Relaxed structures from a DFT study of Cr on Ga's site at the As core of the 90° Shockley partial in GaAs (F-43m)

They can include metastable forms and reference structures, such as a clean host or a free molecule. Learned potentials proposed many of the starting structures, and made any amorphous part.

The defect in the dipole's cell (As288CrGa287, charge -2, net moment 3 μB), relaxed in r2SCAN:
576
Lattice="19.6274 -19.6999 0.0151 21.968 19.6999 -0.0305 0 0 16.0337" pbc="T T T"
Ga 22.708 -15.993 0.008
As 22.615 -13.535 0.008
Ga 17.976 -12.72 0.008
As 10.973 -10.255 0.016
As 17.961 -10.257 0.008
As 24.878 -10.228 0.005
Ga 20.282 -9.436 0.009
As 20.328 -6.978 0.012
As 27.213 -6.978 0.012
Ga 29.518 -6.182 0.029
Ga 8.595 -6.11 0.015
Ga 15.703 -6.142 0.003
Ga 22.647 -6.147 0.009
As 8.502 -3.653 0.016
As 15.835 -3.685 0
As 22.775 -3.692 0.013
As 29.588 -3.737 0.041
Ga 3.806 -2.86 0.009
Ga 18.198 -2.872 0.007
Ga 25.097 -2.85 0
As 18.54 -0.429 0.008
As 25.439 -0.409 -0.009
Ga 1.097 0.416 0.014
Ga 20.864 0.416 -0.005
As 28.144 2.846 0.001
As 21.143 2.866 0.005
As 14.356 2.998 -0.005
Ga 30.555 3.605 0.003
Ga 16.641 3.742 0.005
Ga 23.477 3.702 0.004
As 30.58 6.107 0.022
As 16.712 6.176 0.007
As 23.584 6.16 0.003
Ga 32.916 6.948 -0.015
Ga 19.006 6.984 0
Ga 25.915 6.98 0.006
As 12.129 9.414 -0.013
As 19.025 9.429 -0.001
As 25.946 9.443 -0.002
Ga 14.429 10.202 0.019
Ga 21.321 10.262 -0.008
Ga 28.272 10.269 0.004
As 14.404 12.635 0.049
As 21.281 12.716 -0.017
As 28.245 12.735 -0.011
Ga 16.689 13.453 -0.013
Ga 23.581 13.546 -0.018
As 3.441 -0.41 0.074
Ga 7.903 0.402 0.058
Ga 31.889 -2.97 0.209
Ga 13.887 0.615 0.275
As 32.437 -0.601 0.749
Ga 11.642 0.609 1.307
As 34.724 -0.64 1.765
Ga 12.178 -6.048 1.943
As 12.242 -3.565 1.854
Ga 39.261 0.424 1.945
As 10.964 2.931 1.898
Ga 8.697 7.016 1.949
As 16.956 -16.822 1.992
Ga 19.26 -15.989 2.006
As 19.156 -13.535 2.008
As 26.039 -13.502 1.991
Ga 14.449 -12.756 2.008
Ga 21.463 -12.715 2.01
As 14.459 -10.268 2.006
As 21.435 -10.259 2.01
As 28.304 -10.255 1.994
Ga 30.615 -9.506 2.006
Ga 9.813 -9.386 2.023
Ga 16.793 -9.438 2.014
Ga 23.738 -9.427 2.012
As 30.612 -7.084 2.014
As 16.84 -6.968 2.022
As 23.773 -6.977 2.014
As 9.828 -6.891 2.014
Ga 19.179 -6.155 2.017
Ga 26.079 -6.161 2.01
As 5.023 -3.661 2.022
As 19.31 -3.695 2.026
As 26.173 -3.708 2.01
Ga 35.117 -3.051 2.002
Ga 21.65 -2.86 2.014
Ga 28.479 -2.907 2.023
Ga 14.688 -2.81 1.984
As 28.744 -0.452 1.973
As 21.947 -0.41 2.017
Ga 17.504 0.403 2.039
Ga 24.292 0.431 1.98
As 4.227 2.876 1.998
As 17.717 2.859 2.01
As 24.624 2.878 2.011
Ga 34.11 3.543 1.982
Ga 20.021 3.69 2.012
Ga 27 3.678 2.01
Ga 6.482 3.757 1.962
Ga 13.208 3.818 1.973
As 20.13 6.146 2.006
As 34.083 6.06 1.982
As 13.267 6.236 2.004
As 27.08 6.15 2.012
Ga 15.575 6.975 2.01
Ga 22.438 6.984 2.006
Ga 29.43 6.953 2.027
As 15.583 9.407 2.017
As 22.473 9.443 2
As 29.457 9.443 2.01
Ga 17.874 10.228 2.006
Ga 24.787 10.276 2
As 17.838 12.671 1.999
As 24.76 12.737 1.991
Ga 20.117 13.52 1.989
Ga 27.077 13.578 1.996
As 20.008 15.973 1.971
Ga 22.282 16.817 1.972
As 21.952 19.273 1.974
Ga 32.903 -6.315 2.103
Ga 7.344 -2.785 2.062
As 15.211 -0.401 2.066
Ga 4.64 0.428 2.063
As 31.666 2.761 2.087
As 32.872 -3.897 2.21
As 7.025 -0.332 2.203
Ga 31.016 0.361 2.439
As 11.755 -0.358 3.639
Ga 35.724 0.403 3.84
Ga 11.193 -2.747 3.916
As 38.101 -0.433 3.904
Ga 27.652 0.399 3.949
Ga 9.85 3.804 3.927
As 9.84 6.235 3.946
As 20.423 -16.822 4.011
Ga 22.715 -15.994 4.019
As 15.665 -13.547 4.007
As 22.609 -13.543 4.015
Ga 17.986 -12.722 4.012
Ga 24.9 -12.719 4.011
As 10.977 -10.261 4.021
As 17.966 -10.261 4.014
As 24.862 -10.273 4.013
Ga 27.158 -9.473 4.004
Ga 13.3 -9.389 4.002
Ga 20.286 -9.441 4.015
As 20.33 -6.984 4.017
As 27.16 -7.041 4.013
As 13.323 -6.898 3.984
Ga 29.471 -6.327 4.014
Ga 22.644 -6.151 4.016
Ga 15.681 -6.111 4.024
Ga 8.673 -5.994 4.025
As 29.458 -3.916 4.009
As 36.254 -3.787 4.018
As 22.766 -3.697 4.017
As 15.781 -3.645 4.037
As 8.699 -3.485 4.031
Ga 3.782 -2.87 4.014
Ga 18.166 -2.854 4.029
Ga 25.082 -2.87 4.012
As 3.435 -0.416 4.016
As 25.343 -0.417 4.009
Ga 1.113 0.422 3.989
Ga 20.857 0.417 4.049
As 28.142 2.833 4.037
As 35.403 2.847 3.968
As 14.281 2.867 3.963
As 21.149 2.868 4.018
As 7.565 3.002 3.992
Ga 16.581 3.671 4.007
Ga 23.481 3.706 4.013
Ga 37.733 3.691 3.964
As 16.684 6.123 4.01
As 23.592 6.169 4.01
Ga 18.983 6.95 4.01
Ga 32.933 6.94 3.994
Ga 12.133 7.014 4.007
Ga 25.923 6.997 4.008
As 12.129 9.439 4.013
As 19.016 9.401 4.005
As 25.967 9.468 4.003
Ga 14.444 10.177 4.032
Ga 21.311 10.246 4.004
Ga 28.298 10.315 4.003
As 21.275 12.702 3.993
As 28.304 12.799 3.995
Ga 16.698 13.467 4.011
Ga 23.573 13.535 3.992
As 23.457 15.99 3.98
Ga 18.86 16.814 3.969
As 18.513 -0.411 4.093
Ga 14.056 0.394 4.056
Ga 30.57 3.608 4.093
As 30.587 6.103 4.056
As 14.435 12.599 4.061
Ga 31.679 -3.057 4.2
Ga 8.064 0.613 4.291
As 31.139 -0.656 4.738
Ga 10.303 0.601 5.33
As 28.865 -0.614 5.815
As 34.824 -0.482 5.881
Ga 39.246 0.417 5.926
As 10.933 2.925 5.909
As 16.945 -16.827 6.008
Ga 19.255 -15.999 6.017
As 19.15 -13.541 6.021
As 26.036 -13.501 6.029
Ga 14.499 -12.707 6.014
Ga 21.458 -12.722 6.022
As 21.428 -10.266 6.022
As 28.306 -10.257 6.008
As 14.481 -10.235 6.004
Ga 30.61 -9.482 6.034
Ga 9.816 -9.39 6.024
Ga 16.812 -9.425 6.017
Ga 23.73 -9.439 6.016
As 30.606 -7.055 6.041
As 16.857 -6.964 6.015
As 23.759 -6.99 6.023
As 9.828 -6.896 6.026
Ga 19.192 -6.153 6.022
Ga 26.066 -6.195 6.021
Ga 12.176 -6.05 6.009
As 26.134 -3.75 6.026
As 4.996 -3.689 6.012
As 19.325 -3.698 6.022
As 12.231 -3.562 6.009
Ga 28.436 -3.018 5.999
Ga 21.664 -2.864 6.027
Ga 35.088 -2.949 5.99
Ga 7.303 -2.804 6.014
As 21.987 -0.417 6.039
Ga 24.306 0.439 6.029
As 4.22 2.881 6.014
As 17.694 2.858 6.022
As 24.619 2.886 6.023
Ga 13.226 3.711 5.977
Ga 20.013 3.679 6.02
Ga 26.979 3.701 6.012
Ga 34.23 3.68 6.015
Ga 6.486 3.759 6.021
As 20.123 6.139 6.017
As 34.148 6.149 6
As 13.252 6.159 5.997
As 27.074 6.167 6.017
Ga 15.558 6.937 6.015
Ga 8.702 7.005 5.968
Ga 22.434 6.974 6.014
Ga 29.417 6.987 6.029
As 15.584 9.372 6.026
As 22.469 9.434 6.009
As 29.452 9.465 6.012
Ga 17.874 10.208 6.009
Ga 24.782 10.262 6.006
As 17.85 12.652 6.001
As 24.749 12.722 5.997
Ga 20.122 13.525 5.996
Ga 27.063 13.558 5.993
As 20.016 15.982 5.978
Ga 22.291 16.828 5.984
As 21.973 19.287 5.966
Ga 32.91 -6.309 6.067
As 32.883 -3.881 6.119
Ga 14.645 -2.782 6.065
As 6.741 -0.395 6.096
Ga 4.458 0.418 6.056
Ga 17.33 0.413 6.093
As 31.905 2.819 6.108
As 14.933 -0.333 6.209
Ga 32.589 0.43 6.341
As 10.193 -0.383 7.64
Ga 10.814 -2.771 7.915
Ga 35.914 0.373 7.885
Ga 9.865 3.774 7.93
As 20.413 -16.824 8.028
Ga 22.706 -15.995 8.029
As 15.669 -13.537 8.024
As 22.613 -13.536 8.027
Ga 17.988 -12.713 8.028
Ga 24.896 -12.675 8.021
As 17.966 -10.251 8.027
As 10.98 -10.248 8.033
As 24.875 -10.232 8.023
Ga 13.313 -9.415 8.014
Ga 20.287 -9.433 8.028
Ga 27.18 -9.429 8.012
As 20.331 -6.974 8.032
As 27.206 -6.984 8.027
As 13.357 -6.94 7.992
Ga 29.514 -6.198 8.043
Ga 8.595 -6.109 8.031
Ga 15.708 -6.139 8.023
Ga 22.65 -6.147 8.032
As 36.245 -3.804 7.974
As 8.501 -3.653 8.033
As 15.84 -3.682 8.021
As 22.78 -3.688 8.036
As 29.566 -3.746 8.037
Ga 3.805 -2.858 8.03
Ga 18.205 -2.869 8.034
Ga 25.106 -2.859 8.036
As 18.552 -0.426 8.038
As 25.508 -0.415 7.971
As 38.219 -0.441 7.962
Ga 1.09 0.417 8.044
Ga 20.884 0.415 8.039
Ga 27.894 0.423 7.963
As 35.43 2.816 8.007
As 7.62 2.884 8.002
As 21.146 2.866 8.028
As 28.185 2.867 7.992
As 14.355 2.998 8.014
Ga 16.639 3.743 8.026
Ga 23.479 3.701 8.03
Ga 37.737 3.7 8
As 30.594 6.128 8.021
As 9.834 6.207 7.968
As 16.71 6.176 8.027
As 23.584 6.16 8.023
Ga 12.132 6.983 7.999
Ga 19.004 6.983 8.02
Ga 25.915 6.977 8.025
Ga 32.938 6.957 8.009
As 12.129 9.413 8.013
As 19.026 9.428 8.019
As 25.946 9.441 8.015
Ga 14.44 10.171 8.025
Ga 21.321 10.263 8.012
Ga 28.269 10.275 8.018
As 14.426 12.596 8.042
As 21.282 12.718 8.005
As 28.243 12.738 8.005
Ga 16.696 13.455 7.993
Ga 23.582 13.548 8.003
As 23.471 16.003 7.994
Ga 18.857 16.796 7.982
As 3.436 -0.409 8.098
Ga 7.901 0.402 8.077
Ga 30.591 3.644 8.061
Ga 31.886 -3.051 8.169
Ga 13.885 0.615 8.295
As 32.454 -0.654 8.546
Ga 11.64 0.609 9.324
As 34.679 -0.629 9.747
As 12.243 -3.564 9.871
As 10.963 2.931 9.916
As 16.954 -16.823 10.033
Ga 19.259 -15.99 10.035
As 19.157 -13.535 10.031
As 26.038 -13.5 10.01
Ga 14.456 -12.75 10.031
Ga 21.464 -12.712 10.03
As 14.464 -10.263 10.026
As 21.44 -10.256 10.03
As 28.301 -10.251 10.014
Ga 30.607 -9.492 10.029
Ga 9.816 -9.384 10.042
Ga 16.798 -9.434 10.034
Ga 23.743 -9.421 10.032
As 30.603 -7.067 10.043
As 16.847 -6.964 10.042
As 23.784 -6.969 10.034
As 9.829 -6.89 10.03
Ga 19.187 -6.15 10.04
Ga 26.091 -6.148 10.032
Ga 12.18 -6.046 9.961
As 5.022 -3.662 10.041
As 19.327 -3.69 10.049
As 26.205 -3.693 10.04
Ga 35.12 -3.043 9.987
Ga 21.673 -2.854 10.046
Ga 14.688 -2.809 10.002
As 22.023 -0.409 10.04
As 28.811 -0.438 10.032
Ga 24.406 0.419 10.028
Ga 39.234 0.42 10.003
As 4.227 2.877 10.018
As 17.717 2.862 10.029
As 24.647 2.874 10.023
Ga 34.129 3.554 10.014
Ga 20.022 3.693 10.033
Ga 27.021 3.663 10.04
Ga 6.482 3.759 9.981
Ga 13.206 3.819 9.991
As 20.129 6.148 10.025
As 27.09 6.141 10.02
As 34.093 6.068 10.007
As 13.266 6.237 10.023
Ga 8.696 7.018 9.968
Ga 15.573 6.977 10.031
Ga 22.438 6.984 10.026
Ga 29.433 6.963 10.04
As 15.581 9.41 10.041
As 22.473 9.444 10.018
As 29.458 9.45 10.017
Ga 17.871 10.232 10.021
Ga 24.787 10.275 10.018
As 17.833 12.676 10.014
As 24.76 12.736 10.01
Ga 20.113 13.524 10.008
Ga 27.077 13.578 10.014
As 20.001 15.976 9.996
Ga 22.276 16.819 9.995
As 21.935 19.275 10.006
Ga 32.916 -6.371 10.079
As 32.911 -3.972 10.138
Ga 28.522 -2.895 10.054
Ga 7.343 -2.785 10.081
As 15.211 -0.399 10.084
Ga 4.639 0.428 10.084
Ga 17.504 0.405 10.06
As 31.681 2.824 10.105
As 7.024 -0.332 10.222
Ga 31.092 0.428 10.199
As 11.753 -0.358 11.655
Ga 11.192 -2.747 11.932
As 38.025 -0.44 11.943
Ga 9.851 3.806 11.944
As 20.426 -16.821 12.035
Ga 22.718 -15.988 12.039
As 15.651 -13.562 12.032
As 22.614 -13.535 12.034
Ga 17.974 -12.729 12.033
Ga 24.906 -12.705 12.029
As 10.979 -10.257 12.038
As 17.966 -10.265 12.033
As 24.875 -10.255 12.032
Ga 13.3 -9.387 12.022
Ga 20.287 -9.439 12.034
Ga 27.171 -9.441 12.024
As 20.341 -6.98 12.036
As 27.188 -7.001 12.035
As 13.325 -6.896 12.001
Ga 29.49 -6.229 12.045
Ga 15.683 -6.109 12.042
Ga 22.66 -6.14 12.039
Ga 8.673 -5.995 12.042
As 36.23 -3.784 12.028
As 22.804 -3.686 12.042
As 8.699 -3.487 12.047
Ga 3.778 -2.871 12.033
Ga 18.17 -2.852 12.044
As 3.432 -0.417 12.034
Ga 35.589 0.348 11.981
Ga 1.11 0.422 12.012
As 35.354 2.814 12.021
As 14.281 2.868 11.979
As 21.158 2.868 12.03
As 7.567 3.003 12.009
Ga 16.579 3.677 12.025
Ga 23.494 3.7 12.029
Ga 37.691 3.67 11.997
As 16.681 6.13 12.032
As 9.841 6.237 11.963
As 23.599 6.164 12.023
Ga 32.93 6.945 12.022
Ga 12.132 7.02 12.024
Ga 18.982 6.955 12.027
Ga 25.932 6.989 12.023
As 12.126 9.445 12.03
As 19.012 9.407 12.022
As 25.97 9.462 12.016
Ga 21.308 10.249 12.021
Ga 28.301 10.31 12.02
As 21.27 12.704 12.012
As 28.305 12.795 12.011
Ga 16.683 13.475 12.02
Ga 23.569 13.535 12.01
As 23.452 15.989 12
Ga 18.836 16.818 11.991
As 29.531 -3.801 12.064
As 15.784 -3.643 12.053
Ga 31.82 -3.051 12.107
Ga 25.133 -2.847 12.058
As 18.529 -0.409 12.102
As 25.494 -0.407 12.06
Ga 14.053 0.395 12.07
Ga 20.881 0.415 12.054
As 28.164 2.849 12.063
As 30.585 6.128 12.057
Ga 14.439 10.192 12.055
As 14.418 12.614 12.086
As 31.902 -0.641 12.167
Ga 27.877 0.385 12.157
Ga 30.564 3.645 12.16
Ga 8.066 0.613 12.307
Ga 10.305 0.603 13.346
Ga 39.22 0.406 13.943
As 10.935 2.926 13.925
As 16.933 -16.834 14.027
Ga 19.244 -16 14.034
As 19.149 -13.541 14.038
As 26.038 -13.497 14.046
Ga 14.463 -12.73 14.032
Ga 21.459 -12.716 14.039
As 14.47 -10.251 14.021
As 21.437 -10.258 14.039
As 28.307 -10.251 14.024
Ga 30.607 -9.466 14.047
Ga 9.815 -9.389 14.042
Ga 16.802 -9.434 14.033
Ga 23.741 -9.419 14.034
As 16.854 -6.971 14.03
As 23.788 -6.966 14.042
As 9.827 -6.896 14.043
Ga 19.19 -6.155 14.036
Ga 26.099 -6.14 14.044
Ga 12.175 -6.05 14.025
As 4.997 -3.693 14.027
As 19.327 -3.7 14.034
As 12.23 -3.562 14.025
Ga 35.092 -2.95 14.027
Ga 21.668 -2.864 14.037
Ga 7.304 -2.806 14.029
As 34.599 -0.555 14.001
As 21.999 -0.418 14.043
Ga 24.328 0.427 14.031
As 4.225 2.882 14.03
As 17.696 2.858 14.035
As 24.624 2.88 14.038
Ga 34.076 3.608 14.037
Ga 13.227 3.713 13.992
Ga 20.016 3.681 14.03
Ga 26.986 3.7 14.043
Ga 6.489 3.762 14.037
As 20.125 6.141 14.03
As 34.114 6.106 14.021
As 13.253 6.161 14.011
As 27.077 6.167 14.035
Ga 8.703 7.011 13.984
Ga 15.554 6.951 14.036
Ga 22.438 6.973 14.026
As 22.47 9.432 14.022
As 29.453 9.461 14.032
Ga 17.868 10.217 14.025
Ga 24.785 10.259 14.02
As 17.836 12.659 14.017
As 24.75 12.719 14.012
Ga 20.111 13.527 14.013
Ga 27.065 13.553 14.009
As 20 15.983 13.997
Ga 22.278 16.827 14.001
As 21.958 19.286 13.981
As 30.602 -7.039 14.057
Ga 32.893 -6.264 14.099
As 26.234 -3.691 14.056
Ga 14.644 -2.782 14.079
Ga 28.538 -2.814 14.067
As 29.178 -0.455 14.074
As 6.745 -0.396 14.111
Ga 4.463 0.418 14.07
Ga 17.329 0.414 14.097
As 31.766 2.705 14.098
Ga 29.424 6.98 14.053
As 15.576 9.39 14.052
As 32.865 -3.844 14.157
As 14.932 -0.332 14.22
Cr 32.138 0.158 14.376
As 10.195 -0.383 15.657
Ga 10.814 -2.771 15.931
Ga 35.851 0.349 15.874
Ga 27.815 0.389 15.919
Ga 9.867 3.775 15.946
As 20.417 -16.824 16.038
As 15.655 -13.547 16.036
Ga 24.898 -12.672 16.037
Ga 13.305 -9.42 16.028
Ga 27.182 -9.423 16.029
As 13.354 -6.944 16.007
As 36.233 -3.817 16.013
As 38.183 -0.443 15.972
As 35.384 2.797 16.004
As 7.622 2.884 16.017
Ga 37.694 3.687 16.005
As 9.835 6.209 15.982
Ga 12.134 6.984 16.012
As 23.471 16.001 16.004
Ga 18.84 16.798 16.005
